Relaxed surfaces of Ba2La2NaZn12 (I4/mmm)

Miller indices refer to the conventional cell with roughly a = 4.3 Å, c = 42.2 Å. A slab's termination, or an adsorbate's site, needn't be the most stable one. Unless it was free, the lattice is the bulk crystal's, which may come from another functional.

A (001) slab (2 Ba, 2 La, 1 Na and 12 Zn atoms), relaxed in r2SCAN+rVV10 with the first 9 atoms held:
17
Lattice="4.3407 0 0 0 4.3407 0 0 0 34.2654" pbc="T T F"
La 2.17 2.17 13.248
Zn 0 0 14.45
Zn 2.17 0 15.764
Zn 0 2.17 15.764
Zn 2.17 2.17 17.079
La 0 0 18.281
Zn 2.17 2.17 19.544
Zn 2.17 0 20.852
Zn 0 2.17 20.852
Ba 0 0 7.962
Zn 2.17 2.17 9.36
Zn 2.17 0 10.694
Zn 0 2.17 10.694
Zn 0 0 11.997
Zn 0 0 22.164
Ba 2.17 2.17 23.661
Na 0 0 26.609

A (1 1 10) slab (10 Ba, 10 La, 5 Na and 60 Zn atoms), relaxed in r2SCAN+rVV10 with the first 27 atoms held:
85
Lattice="6.1387 0 0 0 26.1734 0 0 0 27.6917" pbc="T T F"
Zn 3.069 5.723 11.832
Zn 1.535 13.608 11.856
Zn 4.604 13.608 11.856
Ba 0 16.758 12.241
Zn 3.069 11.649 12.333
Zn 0 1.926 12.873
Ba 3.069 22.991 12.964
Zn 1.535 26.141 13.349
Zn 4.604 26.141 13.349
Zn 0 7.852 13.373
La 3.069 2.949 13.613
Zn 1.535 5.888 13.846
Zn 4.604 5.888 13.846
Na 3.069 18.975 13.846
Zn 0 24.182 13.826
Zn 0 13.767 13.866
La 3.069 8.827 14.078
Zn 0 3.923 14.318
Zn 1.535 11.809 14.342
Zn 4.604 11.809 14.342
Ba 3.069 14.958 14.728
Zn 0 9.85 14.819
Zn 3.069 0.126 15.359
Ba 0 21.191 15.45
Zn 1.535 24.341 15.836
Zn 4.604 24.341 15.836
Zn 3.069 6.053 15.86
Ba 3.069 0.534 7.898
Zn 0 5.255 8.133
Zn 1.749 3.528 8.454
Zn 4.389 3.528 8.454
La 3.069 6.459 8.625
Zn 0 11.108 8.689
Zn 0 1.746 8.779
Zn 1.722 9.32 8.96
Zn 4.417 9.32 8.96
Zn 0 16.692 8.987
Na 3.069 22.501 8.952
La 3.069 12.25 9.135
Zn 0 7.482 9.216
Ba 3.069 18.262 9.335
Zn 1.789 15.098 9.522
Zn 4.35 15.098 9.522
Zn 0 13.37 9.768
Ba 0 24.83 10.474
Zn 3.069 3.669 10.571
Zn 1.492 1.74 10.826
Zn 4.647 1.74 10.826
Zn 3.069 9.585 11.05
Na 0 20.756 11.082
La 0 4.733 11.189
Zn 1.486 7.647 11.302
Zn 4.652 7.647 11.302
Zn 3.069 25.999 11.303
Zn 3.069 15.696 11.593
La 0 10.641 11.669
La 0 1.134 16.023
Zn 3.069 22.254 16.099
Zn 1.486 4.129 16.39
Zn 4.652 4.129 16.39
Zn 3.069 11.95 16.389
La 0 7.043 16.502
Zn 3.069 2.19 16.641
Na 0 17.193 16.61
Zn 1.492 10.036 16.866
Zn 4.647 10.036 16.866
Zn 3.069 8.107 17.121
Ba 0 13.12 17.217
Zn 0 24.579 17.924
Zn 1.789 22.852 18.17
Zn 4.35 22.852 18.17
Ba 3.069 19.687 18.356
Zn 0 4.294 18.476
La 3.069 25.7 18.557
Zn 1.722 2.456 18.731
Zn 4.417 2.456 18.731
Na 3.069 15.448 18.74
Zn 0 21.257 18.705
Zn 0 10.03 18.913
Zn 0 0.668 19.002
La 3.069 5.317 19.067
Zn 1.749 8.247 19.238
Zn 4.389 8.247 19.238
Zn 0 6.521 19.559
Ba 3.069 11.242 19.793

A (103) slab (6 Ba, 6 La, 3 Na and 36 Zn atoms), relaxed in r2SCAN+rVV10 with the first 23 atoms held:
51
Lattice="4.3407 0 0 -2.1703 22.1793 0 0 0 29.9278" pbc="T T F"
Ba 2.17 15.74 12.086
Zn 0 2.085 12.433
La 0 9.991 12.591
La 2.17 4.542 13.188
Zn 2.17 12.448 13.345
Zn 0 13.698 13.729
Ba 2.17 20.973 13.693
Zn 0 6.948 13.927
Zn 2.17 8.205 14.312
Zn 2.17 1.448 14.508
Zn 0 2.698 14.892
Zn 2.17 10.562 15.036
Na 0 17.719 14.964
Zn 0 11.811 15.42
Zn 0 5.055 15.615
Zn 2.17 6.311 16.001
Ba 2.17 14.466 16.235
Zn 0 21.741 16.199
Zn 0 0.811 16.583
La 0 8.717 16.74
La 2.17 3.268 17.337
Zn 2.17 11.174 17.495
Ba 2.17 19.698 17.842
Zn 2.17 2.733 7.859
Zn 0 3.735 8.251
La 2.17 5.963 9.103
Ba 0 0.457 9.34
Zn 0 8.184 9.839
Zn 2.17 9.403 10.115
Zn 2.17 2.827 10.44
Zn 0 4.029 10.742
Na 0 19.297 10.791
Zn 2.17 11.793 10.882
Zn 0 13.002 11.368
Zn 0 6.329 11.496
Zn 2.17 7.545 11.911
Zn 2.17 0.806 11.997
Zn 0 12.453 17.931
Zn 0 5.714 18.017
Zn 2.17 6.93 18.432
Zn 2.17 0.258 18.559
Zn 0 1.466 19.045
Na 0 16.142 19.137
Zn 2.17 9.23 19.186
Zn 0 10.432 19.487
Zn 0 3.856 19.812
Zn 2.17 5.075 20.088
Ba 2.17 12.803 20.588
La 0 7.296 20.825
Zn 2.17 9.525 21.677
Zn 0 10.526 22.069

A (101) slab (6 Ba, 6 La, 3 Na and 36 Zn atoms), relaxed in r2SCAN+rVV10 with the first 17 atoms held:
51
Lattice="4.3407 0 0 -2.1703 21.3128 0 0 0 28.197" pbc="T T F"
Ba 0 2.28 12.218
Zn 2.17 5.043 12.501
Zn 0 6.344 12.634
Zn 0 8.796 12.885
Zn 2.17 10.104 13.019
La 0 12.608 13.275
Zn 2.17 15.165 13.537
Zn 0 16.465 13.67
Na 0 20.65 14.099
Zn 2.17 3.522 14.527
Zn 0 4.822 14.66
La 2.17 7.379 14.922
Zn 0 9.883 15.178
Zn 2.17 11.19 15.312
Zn 2.17 13.643 15.563
Zn 0 14.944 15.696
Ba 2.17 17.706 15.979
Ba -0.001 3.319 7.704
Zn 2.17 5.684 8.39
Zn -0.001 6.941 8.399
Zn 0 9.443 8.563
Zn 2.17 10.676 8.721
La 0 13.001 8.994
Zn 2.171 15.466 9.18
Zn 0.001 16.606 9.176
Na 0 21.205 9.46
Zn 2.17 3.919 10.194
Zn -0.001 5.251 10.4
La 2.17 7.91 10.612
Zn 0 10.385 10.948
Zn 2.171 11.648 11.017
Zn 2.171 14.059 11.243
Zn 0 15.305 11.424
Ba 2.17 18.063 11.492
Ba 0 1.923 16.705
Zn 2.17 4.681 16.773
Zn 0 5.928 16.954
Zn 0 8.339 17.18
Zn 2.17 9.602 17.249
La 0 12.077 17.585
Zn 2.171 14.735 17.797
Zn 0.001 16.068 18.003
Na 0 20.095 18.737
Zn 2.169 3.381 19.021
Zn -0.001 4.521 19.017
La 2.17 6.986 19.203
Zn 0.001 9.31 19.476
Zn 2.171 10.544 19.634
Zn 2.171 13.046 19.798
Zn 0.001 14.303 19.807
Ba 2.172 16.668 20.493

A (102) slab (10 Ba, 10 La, 5 Na and 60 Zn atoms), relaxed in r2SCAN+rVV10 with the first 37 atoms held:
85
Lattice="4.3407 0 0 0 43.2836 0 0 0 27.4597" pbc="T T F"
Zn 0 9.95 11.604
Na 0 20.771 11.604
Zn 0 31.592 11.604
Zn 2.17 11.238 11.867
La 2.17 34.058 12.108
Ba 0 1.81 12.152
Zn 2.17 13.653 12.362
Zn 0 24.892 12.447
Zn 0 14.934 12.624
Zn 0 36.576 12.624
Zn 2.17 4.531 12.71
Zn 2.17 26.173 12.71
Zn 2.17 37.856 12.886
Zn 0 5.812 12.972
Ba 2.17 17.655 13.181
La 0 28.691 13.225
Zn 0 8.227 13.466
Zn 2.17 9.515 13.73
Zn 2.17 31.157 13.73
Na 2.17 41.978 13.73
Zn 0 32.444 13.993
La 0 11.981 14.235
Ba 2.17 23.017 14.279
Zn 0 34.86 14.488
Zn 2.17 2.815 14.574
Zn 0 4.096 14.836
Zn 2.17 14.499 14.75
Zn 0 25.738 14.836
Zn 2.17 36.141 14.75
Zn 0 15.779 15.012
Zn 2.17 27.018 15.098
Ba 0 38.861 15.307
La 2.17 6.614 15.351
Zn 2.17 29.434 15.592
Zn 0 9.08 15.856
Na 0 19.901 15.856
Zn 0 30.721 15.856
Ba 0 3.321 7.73
Zn 0 26.352 8.121
Zn 2.17 27.373 8.416
Zn 2.17 5.58 8.651
Zn 0 6.813 8.797
La 0 29.689 9.035
Zn 0 9.296 9.159
Na 2.17 43.19 9.321
Zn 2.17 10.51 9.472
Zn 2.17 32.007 9.512
Zn 0 33.25 9.665
Ba 2.17 24.21 9.86
La 0 12.829 10.056
Zn 0 35.691 10.215
Zn 2.17 3.638 10.297
Zn 2.17 15.344 10.537
Zn 0 4.942 10.643
Zn 0 16.522 10.613
Zn 2.17 36.885 10.573
Zn 0 26.704 10.677
Zn 2.17 27.963 10.847
Ba 0 39.481 10.785
La 2.17 7.556 11.107
Zn 2.17 30.327 11.372
Zn 2.17 10.345 16.088
La 2.17 33.116 16.353
Zn 2.17 12.709 16.613
Ba 0 1.191 16.675
Zn 0 13.968 16.783
Zn 0 24.15 16.846
Zn 0 35.73 16.817
Zn 2.17 3.787 16.887
Zn 2.17 25.328 16.923
Zn 0 4.981 17.244
Zn 2.17 37.034 17.163
La 0 27.843 17.404
Ba 2.17 16.462 17.599
Zn 0 7.422 17.795
Zn 2.17 8.665 17.948
Zn 2.17 30.162 17.987
Na 2.17 40.765 18.139
Zn 0 31.376 18.301
La 0 10.983 18.424
Zn 0 33.858 18.663
Zn 2.17 35.092 18.808
Zn 2.17 13.299 19.043
Zn 0 14.319 19.339
Ba 0 37.351 19.73

A (215) slab (12 Ba, 12 La, 6 Na and 72 Zn atoms), relaxed in r2SCAN+rVV10 with the first 38 atoms held:
102
Lattice="9.7061 0 0 -4.853 21.7504 0 0 0 27.0509" pbc="T T F"
Ba 7.765 3.967 11.444
Zn -0.971 12.066 11.582
Zn -2.912 15.968 11.685
Zn 5.824 6.891 11.771
Zn 3.882 10.785 11.875
Zn 0 18.733 12.047
Zn 0.971 5.617 12.062
Zn -2.912 13.564 12.235
Zn 4.853 17.458 12.339
Zn 3.882 8.382 12.425
Zn 1.941 12.283 12.528
Zn -0.971 7.107 12.717
Ba 2.912 20.382 12.665
La 0 14.953 12.913
Na 0.971 1.516 13.001
La 6.794 9.829 13.09
Ba 3.882 4.4 13.337
Zn -1.941 17.675 13.285
Zn 4.853 12.499 13.474
Zn 2.912 16.401 13.577
Zn 1.941 7.324 13.663
Zn 0 11.218 13.767
Zn -3.882 19.166 13.94
Zn 6.794 6.05 13.955
Zn 2.912 13.997 14.127
Zn 0.971 17.891 14.231
Zn 0 8.815 14.317
Zn -1.941 12.716 14.42
Zn 4.853 7.541 14.609
Ba -0.971 20.815 14.558
La 5.824 15.386 14.805
Na 6.794 1.949 14.893
La 2.912 10.263 14.982
Ba 0 4.833 15.229
Zn 3.882 18.108 15.177
Zn 0.971 12.933 15.366
Zn -0.971 16.834 15.469
Zn 7.765 7.757 15.555
Zn 4.261 6.23 8.241
Zn 5.333 15.157 8.229
Zn 1.938 9.678 8.332
Zn 8.462 4.821 8.407
Zn -2.182 16.763 8.372
Zn 4.835 12.675 8.581
Ba 0.816 18.839 8.612
Zn 2.052 7.271 8.696
Zn 3.204 16.503 8.893
Zn 0.235 11.354 9.048
Na 8.513 0.471 9.114
Zn 6.611 6.344 9.113
La -1.822 13.776 9.153
Ba 1.918 3.782 9.257
La 4.887 9.126 9.351
Zn 2.811 11.631 9.67
Zn 0.955 15.615 9.748
Zn 5.574 17.063 9.799
Zn -0.076 6.53 9.881
Zn -1.935 10.434 9.882
Zn 3.795 18.705 10.088
Zn 4.879 4.911 10.27
Zn 1.012 13.259 10.427
Zn 7.736 8.038 10.545
Zn -1.01 17.009 10.544
Zn 5.867 11.817 10.712
Na 4.958 1.247 10.813
Ba -2.88 20.007 10.759
Zn 3.042 6.598 10.935
La 3.881 14.454 11.093
La 0.965 9.307 11.287
Zn 2.021 17.312 11.394
Zn 5.848 11.783 15.739
Zn 1.961 19.701 15.805
Zn 2.939 6.585 15.968
Zn -0.996 14.43 15.976
Zn -3.047 18.211 16.039
Zn 5.828 9.344 16.089
Zn 3.717 13.081 16.265
Zn 0.862 7.93 16.452
Ba -4.738 21.324 16.501
La 1.904 15.863 16.646
La -1.022 10.602 16.93
Na 2.891 2.571 17.077
Zn 0.176 18.444 17.094
Ba 5.895 5.371 17.181
Zn 4.789 16.894 17.303
Zn 1.779 11.874 17.497
Zn -2.689 13.283 17.488
Zn 4.08 8.272 17.577
Zn 3.108 18.746 17.805
Zn -1.904 19.592 17.819
Zn -1.068 7.257 17.901
Zn 1.975 9.531 18.025
Zn 4.896 14.539 18.004
Zn 0.041 13.626 18.101
Zn 6.513 8.488 18.378
La -1.945 16.248 18.431
Ba 0.959 21.285 18.536
La 4.775 11.256 18.626
Zn -4.179 18.826 18.653
Na 8.927 3.097 18.82
Zn 2.576 13.758 18.856
Ba 1.903 6.474 19.194

A (110) slab (8 Ba, 8 La, 4 Na and 48 Zn atoms), relaxed in r2SCAN+rVV10 with the first 28 atoms held:
68
Lattice="6.1387 0 0 -3.0693 21.202 0 0 0 28.0773" pbc="T T F"
Na 0 0 12.504
Ba 3.069 2.737 12.504
Zn 0 4.207 12.504
Zn 3.069 6.821 12.504
La 0 8.084 12.504
Zn 3.069 9.287 12.504
Zn 0 11.915 12.504
La 3.069 13.118 12.504
Zn 0 14.381 12.504
Zn 3.069 16.995 12.504
Ba 0 18.465 12.504
Zn 1.535 5.514 14.039
Zn 4.604 5.514 14.039
Zn -1.535 10.601 14.039
Zn 1.535 10.601 14.039
Zn -1.535 15.688 14.039
Zn 1.535 15.688 14.039
Na 3.069 0 15.573
Ba 0 2.737 15.573
Zn 3.069 4.207 15.573
Zn 0 6.821 15.573
La 3.069 8.084 15.573
Zn 0 9.287 15.573
Zn 3.069 11.915 15.573
La 0 13.118 15.573
Zn 3.069 14.381 15.573
Zn 0 16.995 15.573
Ba 3.069 18.465 15.573
Zn 1.77 10.435 8.23
Zn 4.369 10.435 8.23
Zn -1.295 15.679 8.214
Zn 1.295 15.679 8.214
Ba 0 3.209 9.167
Ba 3.069 18.46 9.285
Na 3.069 0.083 9.421
Zn 0 6.726 9.427
Zn 0 9.184 9.399
La 0 13.012 9.427
Zn 3.069 14.482 9.426
Zn 3.069 4.458 9.507
La 3.069 7.813 9.485
Zn 0 17.362 9.488
Zn 3.069 12.073 9.579
Zn -1.523 10.564 10.978
Zn 1.523 10.564 10.978
Zn -1.449 15.729 10.972
Zn 1.449 15.729 10.972
Zn 1.482 5.536 11.063
Zn 4.656 5.536 11.063
Zn -1.482 10.674 17.043
Zn 1.482 10.674 17.043
Zn -1.414 15.554 17.036
Zn 1.414 15.554 17.036
Zn 1.56 5.575 17.116
Zn 4.578 5.575 17.116
Zn 0 4.04 18.556
La 0 8.403 18.628
Zn 3.069 9.55 18.567
La 3.069 13.051 18.592
Zn 3.069 16.427 18.604
Zn 3.069 7.071 18.657
Zn 0 11.859 18.686
Zn 0 14.321 18.747
Na 3.069 21.185 18.66
Ba 3.069 2.831 18.838
Ba 0 17.909 18.905
Zn 1.332 5.738 19.794
Zn 4.806 5.738 19.794

A (112) slab (8 Ba, 8 La, 4 Na and 48 Zn atoms), relaxed in r2SCAN+rVV10 with the first 24 atoms held:
68
Lattice="6.1387 0 0 0 21.423 0 0 0 27.8245" pbc="T T F"
Zn 3.069 10.913 11.916
La 0 12.103 12.088
Zn 3.069 13.353 12.269
Zn 1.535 4.358 12.518
Zn 4.604 4.358 12.518
Zn 0 15.94 12.644
Ba 3.069 17.395 12.854
Zn 1.535 9.392 13.246
Zn 4.604 9.392 13.246
Na 0 20.104 13.246
Ba 3.069 1.389 13.639
Zn 0 2.844 13.849
Zn 1.535 14.427 13.975
Zn 4.604 14.427 13.975
Zn 3.069 5.431 14.224
La 0 6.682 14.405
Zn 3.069 7.872 14.577
Zn 0 10.473 14.954
La 3.069 11.663 15.126
Zn 0 12.913 15.307
Zn 1.535 3.918 15.555
Zn 4.604 3.918 15.555
Zn 3.069 15.501 15.681
Ba 0 16.956 15.892
Zn 3.069 6.556 8.229
Zn 1.75 15.045 8.246
Zn 4.389 15.045 8.246
La 0 7.877 8.319
Zn 3.069 8.991 8.41
Zn 0 11.136 8.952
La 3.069 12.242 9.028
Zn 0 13.588 9.189
Zn 1.343 5.096 9.268
Zn 4.796 5.096 9.268
Ba 0 17.755 9.593
Zn 3.069 16.554 9.727
Na 3.069 20.478 10.191
Zn 1.587 9.75 10.307
Zn 4.551 9.75 10.307
Ba 0 2.145 10.385
Zn 3.069 3.659 10.599
Zn 1.52 14.819 10.928
Zn 4.619 14.819 10.928
Zn 0 5.867 11.244
La 3.069 7.073 11.404
Zn 0 8.274 11.548
Zn 1.563 9.002 16.276
Zn 4.576 9.002 16.276
Na 3.069 19.589 16.616
Ba 0 0.861 16.678
Zn 3.069 2.14 16.729
Zn 1.591 13.973 16.915
Zn 4.548 13.973 16.915
Zn 0 4.917 17.335
La 3.069 6.294 17.431
Zn 0 7.332 17.433
Zn 3.069 10.125 18.051
La 0 11.473 18.134
Zn 1.8 3.539 18.361
Zn 4.339 3.539 18.361
Zn 3.069 12.558 18.365
Zn 0 14.811 18.608
Zn 1.314 8.714 19.033
Zn 4.825 8.714 19.033
Ba 3.069 15.965 19.151
Na 0 18.982 19.392
Zn 0 2.386 19.554
Ba 3.069 0.835 19.939

A (100) slab (10 Ba, 10 La, 5 Na and 60 Zn atoms), relaxed in r2SCAN+rVV10 with the first 17 atoms held:
85
Lattice="4.3407 0 0 0 42.4041 0 0 0 24.4814" pbc="T T F"
Ba 0 2.737 12.241
Zn 2.17 5.514 12.241
Zn 0 6.821 12.241
Zn 0 9.287 12.241
Zn 2.17 10.601 12.241
La 0 13.118 12.241
Zn 2.17 15.688 12.241
Zn 0 16.995 12.241
Na 0 21.202 12.241
Zn 0 25.409 12.241
Zn 2.17 26.716 12.241
La 0 29.286 12.241
Zn 2.17 31.803 12.241
Zn 0 33.117 12.241
Zn 0 35.583 12.241
Zn 2.17 36.89 12.241
Ba 0 39.667 12.241
Na 0 21.202 7.445
Ba 0 3.18 7.668
Ba 0 39.224 7.668
Zn 0 16.701 7.751
Zn 0 25.703 7.751
Zn 0 9.452 7.88
Zn 2.17 10.7 7.907
Zn 2.17 15.565 7.906
Zn 2.17 26.839 7.906
Zn 2.17 31.704 7.907
Zn 0 32.952 7.88
Zn 2.17 5.675 8.048
Zn 0 6.936 7.957
La 0 13.08 7.981
La 0 29.324 7.981
Zn 0 35.468 7.957
Zn 2.17 36.729 8.048
Na 2.17 0 9.735
Ba 2.17 18.383 9.928
Ba 2.17 24.021 9.928
Zn 2.17 4.161 10.066
Zn 0 5.498 10.134
La 2.17 8.154 10.065
Zn 2.17 11.924 10.092
Zn 2.17 14.348 10.08
Zn 0 15.631 10.135
Zn 0 26.773 10.135
Zn 2.17 28.056 10.08
Zn 2.17 30.48 10.092
La 2.17 34.25 10.065
Zn 0 36.906 10.134
Zn 2.17 38.243 10.066
Zn 0 10.66 10.155
Zn 0 31.745 10.155
Zn 0 5.498 14.347
Zn 0 10.66 14.326
Zn 0 15.631 14.346
Zn 0 26.773 14.346
Zn 0 31.745 14.326
Zn 0 36.906 14.347
Zn 2.17 4.161 14.416
La 2.17 8.154 14.417
Zn 2.17 11.924 14.389
Zn 2.17 14.348 14.401
Zn 2.17 28.056 14.401
Zn 2.17 30.48 14.389
La 2.17 34.25 14.417
Zn 2.17 38.243 14.416
Ba 2.17 18.383 14.553
Ba 2.17 24.021 14.553
Na 2.17 0 14.747
Zn 2.17 5.675 16.434
Zn 2.17 36.729 16.434
Zn 0 6.936 16.524
La 0 13.08 16.5
La 0 29.324 16.5
Zn 0 35.468 16.524
Zn 0 9.452 16.601
Zn 2.17 10.7 16.574
Zn 2.17 15.565 16.575
Zn 2.17 26.839 16.575
Zn 2.17 31.704 16.574
Zn 0 32.952 16.601
Zn 0 16.701 16.73
Zn 0 25.703 16.73
Ba 0 3.18 16.814
Ba 0 39.224 16.814
Na 0 21.202 17.037

A (215) slab (12 Ba, 12 La, 6 Na and 72 Zn atoms), relaxed in r2SCAN+rVV10 with the first 38 atoms held:
102
Lattice="9.7061 0 0 -4.853 21.7504 0 0 0 27.0161" pbc="T T F"
Ba 7.765 3.967 11.547
Zn 1.941 17.242 11.496
Zn -0.971 12.066 11.685
Zn -2.912 15.968 11.787
Zn 5.824 6.891 11.873
Zn 3.882 10.785 11.978
Zn 0.971 5.617 12.165
Zn 0 18.733 12.15
Zn -2.912 13.564 12.337
Zn 4.853 17.458 12.442
Zn 3.882 8.382 12.528
Zn 1.941 12.283 12.631
Zn -0.971 7.107 12.82
Ba 2.912 20.382 12.768
La 0 14.953 13.015
Na 0.971 1.516 13.104
La 6.794 9.829 13.192
Ba 3.882 4.4 13.439
Zn -1.941 17.675 13.388
Zn 4.853 12.499 13.577
Zn 2.912 16.401 13.68
Zn 1.941 7.324 13.766
Zn 0 11.218 13.87
Zn -3.882 19.166 14.042
Zn 6.794 6.05 14.057
Zn 2.912 13.997 14.23
Zn 0.971 17.891 14.334
Zn 0 8.815 14.42
Zn -1.941 12.716 14.523
Zn 4.853 7.541 14.712
Ba -0.971 20.815 14.661
La 5.824 15.386 14.908
Na 6.794 1.949 14.996
La 2.912 10.263 15.085
Ba 0 4.833 15.332
Zn 3.882 18.108 15.28
Zn 0.971 12.933 15.469
Zn -0.971 16.834 15.572
Zn -2.494 11.332 8.06
Zn 4.98 14.814 8.221
Zn 4.198 6.237 8.315
Zn 1.84 9.818 8.407
Zn 8.543 4.996 8.518
Zn 4.955 12.366 8.502
Zn -2.054 17.208 8.545
Zn 2.055 7.388 8.733
Ba 0.948 18.931 8.751
Zn -0.053 11.415 8.956
Zn 3.14 16.436 8.967
Zn 6.531 6.288 9.142
Na 8.546 0.577 9.236
Ba 1.933 3.779 9.314
La -1.883 14.092 9.307
La 4.868 9.115 9.411
Zn 2.854 11.656 9.731
Zn 5.564 16.762 9.695
Zn 0.983 15.531 9.832
Zn 0.076 6.541 10.016
Zn -1.929 10.261 10.236
Zn 3.84 18.469 10.293
Zn 4.831 4.943 10.384
Zn 0.964 13.153 10.477
Zn 7.758 7.874 10.608
Zn -0.891 16.969 10.696
Zn 5.882 11.828 10.832
Ba -2.907 19.873 10.777
Na 4.938 1.204 10.938
Zn 2.989 6.633 11.004
La 3.872 14.383 11.196
La 0.981 9.367 11.349
Zn 7.711 7.804 15.562
Zn 5.844 11.778 15.802
Zn 1.966 19.711 15.898
Zn 2.947 6.579 16.074
Zn -0.998 14.445 16.052
Zn -3.082 18.185 16.145
Zn 5.824 9.365 16.177
Zn 3.726 13.06 16.355
Zn 0.941 8.007 16.559
Ba -4.733 21.318 16.598
La 1.902 15.677 16.887
La -0.967 10.62 17.025
Na 2.882 2.608 17.187
Zn 0.245 18.376 17.227
Ba 5.889 5.384 17.282
Zn 4.728 16.868 17.402
Zn -2.688 13.241 17.55
Zn 4.062 8.319 17.654
Zn 1.846 12.189 17.768
Zn -1.063 7.282 17.878
Zn 3.043 18.678 17.888
Zn -1.875 19.543 17.892
Zn 4.927 14.494 17.955
Zn 2.017 9.733 18.101
Zn -0.188 13.539 18.227
Zn 6.515 8.502 18.435
La -2.007 16.236 18.513
Ba 0.954 21.269 18.637
La 4.817 11.285 18.684
Zn 5.498 18.806 18.696
Na 8.959 3.117 18.924
Ba 1.861 6.628 19.319

A (105) slab (6 Ba, 6 La, 3 Na and 36 Zn atoms), relaxed in r2SCAN+rVV10 with the first 32 atoms held:
51
Lattice="4.3407 0 0 -2.1703 23.8178 0 0 0 31.2866" pbc="T T F"
Zn 0 2.334 12.147
Zn 2.17 21.804 12.36
Zn 2.17 7.857 12.536
Zn 2.17 3.504 12.745
Ba 2.17 18.343 13.026
Zn 0 9.021 13.131
La 2.17 0.274 13.531
Na 0 14.918 13.711
La 0 5.744 13.892
Zn 0 20.815 14.292
Ba 2.17 11.493 14.396
Zn 0 2.515 14.677
Zn 2.17 21.979 14.887
Zn 2.17 8.032 15.063
Zn 2.17 3.685 15.276
Zn 0 18.663 15.628
Zn 0 9.196 15.659
Zn 0 0.356 16.01
Zn 2.17 19.827 16.223
Zn 2.17 5.88 16.4
Zn 2.17 1.526 16.609
Ba 2.17 16.365 16.89
Zn 0 7.043 16.995
La 0 22.115 17.395
Na 0 12.941 17.575
La 0 3.766 17.756
Zn 0 18.838 18.155
Ba 2.17 9.516 18.26
Zn 0 0.537 18.541
Zn 2.17 20.001 18.751
Zn 2.17 6.055 18.927
Zn 2.17 1.707 19.14
Zn 0 23.196 7.985
Zn 0 0.331 8.501
Ba 2.17 20.744 9.081
La 2.17 2.387 9.735
Zn 0 22.88 10.547
Zn 0 4.465 10.868
Zn 0 0.205 11.014
Zn 2.17 5.647 11.346
Zn 0 20.614 11.722
Zn 0 7.239 19.549
Zn 2.17 22.215 19.951
Zn 2.17 3.856 20.251
Zn 0 23.399 20.424
Zn 0 5.01 20.752
Na 0 11.04 21.397
La 0 1.683 21.544
Ba 2.17 7.25 22.206
Zn 2.17 3.784 22.752
Zn 0 4.716 23.299

A (114) slab (8 Ba, 8 La, 4 Na and 48 Zn atoms), relaxed in r2SCAN+rVV10 with the first 26 atoms held:
68
Lattice="6.1387 0 0 3.0693 22.0728 0 0 0 27.2888" pbc="T T F"
La 6.139 6.912 11.622
Ba 3.069 17.737 11.561
Zn 3.069 8.067 11.957
Zn 4.604 14.642 12.263
Zn 7.673 14.642 12.263
Na 6.139 20.366 12.322
Zn 1.535 4.016 12.382
Zn 4.604 4.016 12.382
Zn 6.139 10.592 12.688
La 3.069 11.747 13.022
Ba 6.139 0.921 13.083
Zn 6.139 12.96 13.374
Zn 3.069 2.334 13.492
Zn 1.535 8.902 13.796
Zn 4.604 8.902 13.796
Zn 3.069 15.471 14.101
Zn 6.139 4.845 14.219
Ba 6.139 16.883 14.51
La 3.069 6.058 14.571
Zn 6.139 7.213 14.905
Zn 4.604 13.789 15.211
Zn 7.673 13.789 15.211
Zn 1.535 3.162 15.33
Zn 4.604 3.162 15.33
Na 3.069 19.512 15.271
Zn 3.069 9.738 15.636
Zn 1.74 10.352 8.143
Zn 4.398 10.352 8.143
Ba 6.139 18.291 8.351
Zn 3.069 16.702 8.492
Zn 6.139 6.331 8.601
La 3.069 7.55 8.692
Zn 6.139 8.793 8.939
Na 3.069 21.146 9.354
Zn 1.754 4.814 9.479
Zn 4.384 4.814 9.479
Zn 4.869 15.382 9.506
Zn 7.409 15.382 9.506
Zn 3.069 11.491 9.911
Ba 3.069 1.804 10.049
La 6.139 12.54 10.089
Zn 3.069 13.877 10.365
Zn 6.139 3.289 10.476
Zn 1.502 9.695 10.849
Zn 4.637 9.695 10.849
Zn 6.139 16.519 11.335
Zn 3.069 5.729 11.429
La 6.139 10.946 15.937
Ba 6.139 22.065 15.993
Zn 6.139 1.251 16.268
Zn 3.069 12.096 16.26
Zn 1.473 8.13 16.668
Zn 4.666 8.13 16.668
Zn 3.069 4.108 17.226
Zn 6.139 14.202 17.211
La 6.139 5.401 17.502
Ba 3.069 15.666 17.638
Zn 3.069 6.548 17.765
Zn 1.283 2.537 17.998
Zn 4.856 2.537 17.998
Zn 4.409 12.592 18.333
Zn 7.868 12.592 18.333
Na 6.139 18.635 18.278
Zn 6.139 8.597 18.647
La 3.069 9.706 18.888
Zn 3.069 1.198 19.027
Zn 6.139 10.987 19.144
Ba 3.069 21.684 19.215
